Relaxed structures from a DFT study of these cases:
- Co (P63/mmc)
- pseudomorphic Co on Ag(110)

They can include metastable forms and reference structures, such as a clean host or a free molecule. Learned potentials proposed many of the starting structures, and made any amorphous part.

Whole layers (Ag11Co, net moment 2.1 μB), relaxed in r2SCAN+rVV10 with the first 3 atoms held:
12
Lattice="2.8829 0 0 0 4.077 0 0 0 36.4" pbc="T T F"
Ag 0 0 2
Ag 1.441 2.038 3.441
Ag 0 0 4.883
Ag 1.442 2.038 6.327
Ag 0.001 0 7.773
Ag 1.443 2.038 9.214
Ag 0.002 0 10.661
Ag 1.443 2.038 12.099
Ag 0.005 0 13.555
Ag 1.45 2.038 14.956
Ag 0.02 0 16.554
Co 1.514 2.038 17.548

Whole layers (Ag11Co, net moment 1.9 μB), relaxed in PBEsol with the first 3 atoms held:
12
Lattice="2.8668 0 0 0 4.0542 0 0 0 36.1965" pbc="T T F"
Ag 0 0 1.989
Ag 1.433 2.027 3.422
Ag 0 0 4.856
Ag 1.433 2.027 6.288
Ag 2.866 0 7.724
Ag 1.431 2.027 9.156
Ag 2.864 0 10.594
Ag 1.43 2.027 12.023
Ag 2.863 0 13.472
Ag 1.429 2.027 14.855
Ag 2.864 0 16.487
Co 1.431 2.027 17.387

Whole layers (Ag11Co, net moment 1.9 μB), relaxed in rev-vdW-DF2 with the first 3 atoms held:
12
Lattice="2.9051 0 0 0 4.1085 0 0 0 36.6814" pbc="T T F"
Ag 0 0 2.015
Ag 1.453 2.054 3.468
Ag 0 0 4.921
Ag 1.452 2.054 6.375
Ag 2.904 0 7.83
Ag 1.451 2.054 9.283
Ag 2.903 0 10.74
Ag 1.449 2.054 12.189
Ag 2.902 0 13.658
Ag 1.45 2.054 15.061
Ag 0.015 0 16.717
Co 1.484 2.054 17.634

Whole layers (Ag11Co, net moment 2.1 μB), relaxed in RPBE with the first 3 atoms held:
12
Lattice="2.9775 0 0 0 4.2109 0 0 0 37.5954" pbc="T T F"
Ag 0 0 2.066
Ag 1.489 2.105 3.554
Ag 0 0 5.043
Ag 1.489 2.105 6.534
Ag 0.001 0 8.025
Ag 1.49 2.105 9.516
Ag 0.002 0 11.007
Ag 1.49 2.105 12.497
Ag 0.005 0 13.996
Ag 1.494 2.105 15.44
Ag 0.029 0 17.146
Co 1.555 2.105 18.075

Whole layers (Ag11Co2, net moment 3.7 μB), relaxed in PBEsol with the first 3 atoms held:
13
Lattice="2.8668 0 0 0 4.0542 0 0 0 36.1965" pbc="T T F"
Ag 0 0 1.989
Ag 1.433 2.027 3.422
Ag 0 0 4.856
Ag 1.434 2.027 6.288
Ag 0.001 0 7.726
Ag 1.434 2.027 9.155
Ag 0.001 0 10.595
Ag 1.435 2.027 12.027
Ag 0.001 0 13.451
Ag 1.432 2.027 14.927
Ag 2.865 0 16.25
Co 0.355 2.027 17.966
Co 1.484 0 18.422

Whole layers (Ag11Co2, net moment 3.7 μB), relaxed in rev-vdW-DF2 with the first 3 atoms held:
13
Lattice="2.9051 0 0 0 4.1085 0 0 0 36.6814" pbc="T T F"
Ag 0 0 2.015
Ag 1.453 2.054 3.468
Ag 0 0 4.921
Ag 1.451 2.054 6.374
Ag 2.901 0 7.832
Ag 1.447 2.054 9.28
Ag 2.898 0 10.74
Ag 1.444 2.054 12.192
Ag 2.895 0 13.636
Ag 1.44 2.054 15.131
Ag 2.894 0 16.475
Co 0.364 2.054 18.224
Co 1.491 0 18.674

Whole layers (Ag11Co2, net moment 3.8 μB), relaxed in RPBE with the first 3 atoms held:
13
Lattice="2.9775 0 0 0 4.2109 0 0 0 37.5954" pbc="T T F"
Ag 0 0 2.066
Ag 1.489 2.105 3.554
Ag 0 0 5.043
Ag 1.489 2.105 6.532
Ag 2.977 0 8.025
Ag 1.488 2.105 9.511
Ag 2.976 0 11.006
Ag 1.488 2.105 12.494
Ag 2.975 0 13.975
Ag 1.484 2.105 15.505
Ag 0.005 0 16.881
Co 0.367 2.105 18.698
Co 1.547 0 19.109

Whole layers (Ag11Co2, net moment 4 μB), relaxed in r2SCAN+rVV10 with the first 3 atoms held:
13
Lattice="2.8829 0 0 0 4.077 0 0 0 36.4" pbc="T T F"
Ag 0 0 2
Ag 1.441 2.038 3.441
Ag 0 0 4.883
Ag 1.441 2.039 6.326
Ag 2.881 0 7.772
Ag 1.439 2.039 9.21
Ag 2.881 0.001 10.658
Ag 1.438 2.039 12.095
Ag 2.879 0 13.533
Ag 1.434 2.037 15.002
Ag 2.864 4.073 16.361
Co 0.328 2.044 18.103
Co 1.559 0.021 18.619

Whole layers (Ag11Co2, net moment 4.1 μB), relaxed in r2SCAN+rVV10 with the first 3 atoms held:
13
Lattice="2.8829 0 0 0 4.077 0 0 0 36.4" pbc="T T F"
Ag 0 0 2
Ag 1.441 2.038 3.441
Ag 0 0 4.883
Ag 1.441 2.038 6.325
Ag 0 0 7.767
Ag 1.441 2.038 9.207
Ag 0 0 10.648
Ag 1.441 2.038 12.095
Ag 0 0 13.515
Ag 1.441 2.038 15.02
Ag 0 0 16.334
Co 0 2.038 17.915
Co 0 0 19.035

Whole layers (Ag11Co3, net moment 5.6 μB), relaxed in PBEsol with the first 3 atoms held:
14
Lattice="2.8668 0 0 0 4.0542 0 0 0 36.1965" pbc="T T F"
Ag 0 0 1.989
Ag 1.433 2.027 3.422
Ag 0 0 4.856
Ag 1.433 2.027 6.287
Ag 2.866 0 7.726
Ag 1.432 2.027 9.157
Ag 2.864 0 10.591
Ag 1.43 2.027 12.032
Ag 2.862 0 13.443
Ag 1.427 2.027 14.939
Ag 2.86 0 16.243
Co 2.861 2.027 17.898
Co 1.426 0 18.505
Co 1.429 2.027 19.625

Whole layers (Ag11Co3, net moment 5.6 μB), relaxed in rev-vdW-DF2 with the first 3 atoms held:
14
Lattice="2.9051 0 0 0 4.1085 0 0 0 36.6814" pbc="T T F"
Ag 0 0 2.015
Ag 1.453 2.054 3.468
Ag 0 0 4.921
Ag 1.453 2.054 6.373
Ag 0.001 0 7.832
Ag 1.454 2.054 9.283
Ag 0.002 0 10.738
Ag 1.454 2.054 12.198
Ag 0.002 0 13.629
Ag 1.455 2.054 15.146
Ag 0.002 0 16.468
Co 2.902 2.054 18.152
Co 1.453 0 18.753
Co 1.448 2.054 19.879

Whole layers (Ag11Co3, net moment 5.8 μB), relaxed in RPBE with the first 3 atoms held:
14
Lattice="2.9775 0 0 0 4.2109 0 0 0 37.5954" pbc="T T F"
Ag 0 0 2.066
Ag 1.489 2.105 3.554
Ag 0 0 5.043
Ag 1.489 2.105 6.531
Ag 2.977 0 8.027
Ag 1.488 2.105 9.514
Ag 2.977 0 11.007
Ag 1.488 2.105 12.503
Ag 2.976 0 13.972
Ag 1.487 2.105 15.527
Ag 2.976 0 16.879
Co 2.968 2.105 18.62
Co 1.484 0 19.195
Co 1.478 2.105 20.343

Whole layers (Ag11Co3, net moment 6 μB), relaxed in r2SCAN+rVV10 with the first 3 atoms held:
14
Lattice="2.8829 0 0 0 4.077 0 0 0 36.4" pbc="T T F"
Ag 0 0 2
Ag 1.441 2.038 3.441
Ag 0 0 4.883
Ag 1.442 2.038 6.327
Ag 0.001 0 7.774
Ag 1.443 2.038 9.215
Ag 0.002 0 10.663
Ag 1.444 2.038 12.101
Ag 0.003 0 13.557
Ag 1.444 2.038 14.974
Ag 0.002 0 16.504
Co 1.443 2.038 17.641
Co 1.444 0 19.02
Co 0.002 2.038 19.415

Whole layers (Ag11Co3, net moment 6 μB), relaxed in r2SCAN+rVV10 with the first 3 atoms held:
14
Lattice="2.8829 0 0 0 4.077 0 0 0 36.4" pbc="T T F"
Ag 0 0 2
Ag 1.441 2.038 3.441
Ag 0 0 4.883
Ag 1.442 2.038 6.327
Ag 0 0 7.774
Ag 1.442 2.038 9.216
Ag 0.002 0 10.664
Ag 1.443 2.038 12.103
Ag 0.004 0 13.556
Ag 1.447 2.038 14.976
Ag 2.862 0 16.497
Co 1.397 2.038 17.646
Co 1.48 0 18.979
Co 2.863 2.038 19.461

Whole layers (Ag11Co3, net moment 6.1 μB), relaxed in r2SCAN+rVV10 with the first 3 atoms held:
14
Lattice="2.8829 0 0 0 4.077 0 0 0 36.4" pbc="T T F"
Ag 0 0 2
Ag 1.441 2.038 3.441
Ag 0 0 4.883
Ag 1.441 2.038 6.326
Ag 2.882 0 7.775
Ag 1.44 2.038 9.216
Ag 2.881 0 10.662
Ag 1.439 2.038 12.11
Ag 2.88 0 13.534
Ag 1.438 2.038 15.03
Ag 2.878 0 16.356
Co 2.881 2.038 18.096
Co 1.438 0 18.628
Co 1.44 2.038 19.893

Whole layers (Ag11Co3, net moment 6.1 μB), relaxed in r2SCAN+rVV10 with the first 3 atoms held:
14
Lattice="2.8829 0 0 0 4.077 0 0 0 36.4" pbc="T T F"
Ag 0 0 2
Ag 1.441 2.038 3.441
Ag 0 0 4.883
Ag 1.441 2.038 6.326
Ag 0 0 7.774
Ag 1.441 2.038 9.216
Ag 0 0 10.66
Ag 1.441 2.038 12.111
Ag 0 0 13.528
Ag 1.441 2.038 15.044
Ag 0 0 16.345
Co 0 2.038 17.84
Co 0 0 19.248
Co 1.441 2.038 19.614

Whole layers (Ag11Co3, net moment 6 μB), relaxed in r2SCAN+rVV10 with the first 3 atoms held:
14
Lattice="2.8829 0 0 0 4.077 0 0 0 36.4" pbc="T T F"
Ag 0 0 2
Ag 1.441 2.038 3.441
Ag 0 0 4.883
Ag 1.441 2.038 6.327
Ag 0 0 7.774
Ag 1.441 2.038 9.216
Ag 2.882 0 10.663
Ag 1.442 2.038 12.102
Ag 0 0 13.556
Ag 1.442 2.038 14.976
Ag 0.032 0 16.497
Co 1.496 2.038 17.645
Co 1.416 0 18.978
Co 0.029 2.039 19.461

Whole layers (Ag11Co3, net moment 5.4 μB), relaxed in PBEsol with the first 3 atoms held:
14
Lattice="2.8668 0 0 0 4.0542 0 0 0 36.1965" pbc="T T F"
Ag 0 0 1.989
Ag 1.433 2.027 3.422
Ag 0 0 4.856
Ag 1.431 2.027 6.288
Ag 2.862 0 7.723
Ag 1.427 2.027 9.156
Ag 2.858 0 10.591
Ag 1.424 2.027 12.023
Ag 2.857 0 13.462
Ag 1.423 2.027 14.877
Ag 2.858 0 16.377
Co 1.426 2.027 17.508
Co 1.426 0 18.75
Co 2.86 2.027 19.24

Whole layers (Ag11Co3, net moment 5.4 μB), relaxed in rev-vdW-DF2 with the first 3 atoms held:
14
Lattice="2.9051 0 0 0 4.1085 0 0 0 36.6814" pbc="T T F"
Ag 0 0 2.015
Ag 1.453 2.054 3.468
Ag 0 0 4.921
Ag 1.452 2.054 6.374
Ag 2.905 0 7.828
Ag 1.452 2.054 9.281
Ag 2.904 0 10.735
Ag 1.451 2.054 12.187
Ag 2.904 0 13.645
Ag 1.451 2.054 15.081
Ag 2.903 0 16.596
Co 1.45 2.054 17.75
Co 1.45 0 18.996
Co 2.903 2.054 19.488

Whole layers (Ag11Co3, net moment 5.7 μB), relaxed in RPBE with the first 3 atoms held:
14
Lattice="2.9775 0 0 0 4.2109 0 0 0 37.5954" pbc="T T F"
Ag 0 0 2.066
Ag 1.489 2.105 3.554
Ag 0 0 5.043
Ag 1.489 2.105 6.533
Ag 0 0 8.022
Ag 1.489 2.105 9.514
Ag 0.001 0 11.001
Ag 1.49 2.105 12.495
Ag 0.001 0 13.983
Ag 1.49 2.105 15.463
Ag 0.002 0 17.011
Co 1.491 2.105 18.202
Co 1.489 0 19.434
Co 0.002 2.105 19.948

Whole layers (Ag11Co3, net moment 6 μB), relaxed in r2SCAN+rVV10 with the first 3 atoms held:
14
Lattice="2.8829 0 0 0 4.077 0 0 0 36.4" pbc="T T F"
Ag 0 0 2
Ag 1.441 2.038 3.441
Ag 0 0 4.883
Ag 1.441 2.038 6.327
Ag 2.882 0 7.773
Ag 1.44 2.038 9.215
Ag 2.881 0 10.66
Ag 1.439 2.038 12.102
Ag 2.88 0 13.548
Ag 1.438 2.038 14.978
Ag 2.88 0 16.468
Co 1.438 2.038 17.657
Co 1.438 0 18.891
Co 2.88 2.038 19.45

Whole layers (Ag11Co, net moment 2 μB), relaxed in r2SCAN+rVV10 with the first 3 atoms held:
12
Lattice="2.8829 0 0 0 4.077 0 0 0 36.4" pbc="T T F"
Ag 0 0 2
Ag 1.441 2.038 3.441
Ag 0 0 4.883
Ag 1.441 2.038 6.326
Ag 0 0 7.775
Ag 1.441 2.038 9.212
Ag 0 0 10.664
Ag 1.441 2.038 12.092
Ag 0 0 13.566
Ag 1.441 2.038 14.951
Co 0 0 16.35
Ag 1.441 2.038 17.634

Whole layers (Ag11Co, net moment 2 μB), relaxed in r2SCAN+rVV10 with the first 3 atoms held:
12
Lattice="2.8829 0 0 0 4.077 0 0 0 36.4" pbc="T T F"
Ag 0 0 2
Ag 1.441 2.038 3.441
Ag 0 0 4.883
Ag 1.441 2.038 6.326
Ag 2.883 4.076 7.774
Ag 1.441 2.037 9.212
Ag 0 4.075 10.664
Ag 1.441 2.037 12.094
Ag 0.005 4.074 13.567
Ag 1.481 2.03 14.956
Co 0.13 4.038 16.377
Ag 1.576 1.993 17.639

Whole layers (Ag11Co, net moment 1.8 μB), relaxed in PBEsol with the first 3 atoms held:
12
Lattice="2.8668 0 0 0 4.0542 0 0 0 36.1965" pbc="T T F"
Ag 0 0 1.989
Ag 1.433 2.027 3.422
Ag 0 0 4.856
Ag 1.433 2.027 6.287
Ag 2.866 0 7.725
Ag 1.431 2.027 9.154
Ag 2.864 0 10.594
Ag 1.43 2.027 12.016
Ag 2.864 0 13.478
Ag 1.431 2.027 14.851
Co 0 0.001 16.23
Ag 1.436 2.028 17.489

Whole layers (Ag11Co, net moment 1.8 μB), relaxed in rev-vdW-DF2 with the first 3 atoms held:
12
Lattice="2.9051 0 0 0 4.1085 0 0 0 36.6814" pbc="T T F"
Ag 0 0 2.015
Ag 1.453 2.054 3.468
Ag 0 0 4.921
Ag 1.451 2.054 6.372
Ag 2.903 0 7.831
Ag 1.449 2.054 9.28
Ag 2.9 0 10.741
Ag 1.447 2.054 12.182
Ag 2.899 0 13.666
Ag 1.445 2.054 15.059
Co 2.896 0 16.453
Ag 1.443 2.054 17.738

Whole layers (Ag11Co, net moment 1.9 μB), relaxed in RPBE with the first 3 atoms held:
12
Lattice="2.9775 0 0 0 4.2109 0 0 0 37.5954" pbc="T T F"
Ag 0 0 2.066
Ag 1.489 2.105 3.554
Ag 0 0 5.043
Ag 1.488 2.105 6.532
Ag 2.976 0 8.027
Ag 1.486 2.105 9.515
Ag 2.973 0 11.013
Ag 1.487 2.105 12.491
Ag 0.008 0 14.016
Ag 1.545 2.105 15.434
Co 0.405 0 16.848
Ag 2.037 2.105 18.153

Whole layers (Ag11Co, net moment 2 μB), relaxed in r2SCAN+rVV10 with the first 3 atoms held:
12
Lattice="2.8829 0 0 0 4.077 0 0 0 36.4" pbc="T T F"
Ag 0 0 2
Ag 1.441 2.038 3.441
Ag 0 0 4.883
Ag 1.442 2.038 6.326
Ag 0 0 7.775
Ag 1.442 2.039 9.213
Ag 0.001 0 10.664
Ag 1.442 2.038 12.094
Ag 0.008 0.001 13.567
Ag 1.485 2.044 14.955
Co 0.147 0.034 16.376
Ag 1.602 2.08 17.638

Whole layers (Ag11Co, net moment 2 μB), relaxed in r2SCAN+rVV10 with the first 3 atoms held:
12
Lattice="2.8829 0 0 0 4.077 0 0 0 36.4" pbc="T T F"
Ag 0 0 2
Ag 1.441 2.038 3.441
Ag 0 0 4.883
Ag 1.441 2.038 6.326
Ag 2.882 0 7.775
Ag 1.44 2.038 9.214
Ag 2.88 0 10.667
Ag 1.441 2.038 12.097
Ag 0.009 0 13.571
Ag 1.496 2.038 14.95
Co 0.424 0 16.353
Ag 2.017 2.038 17.605
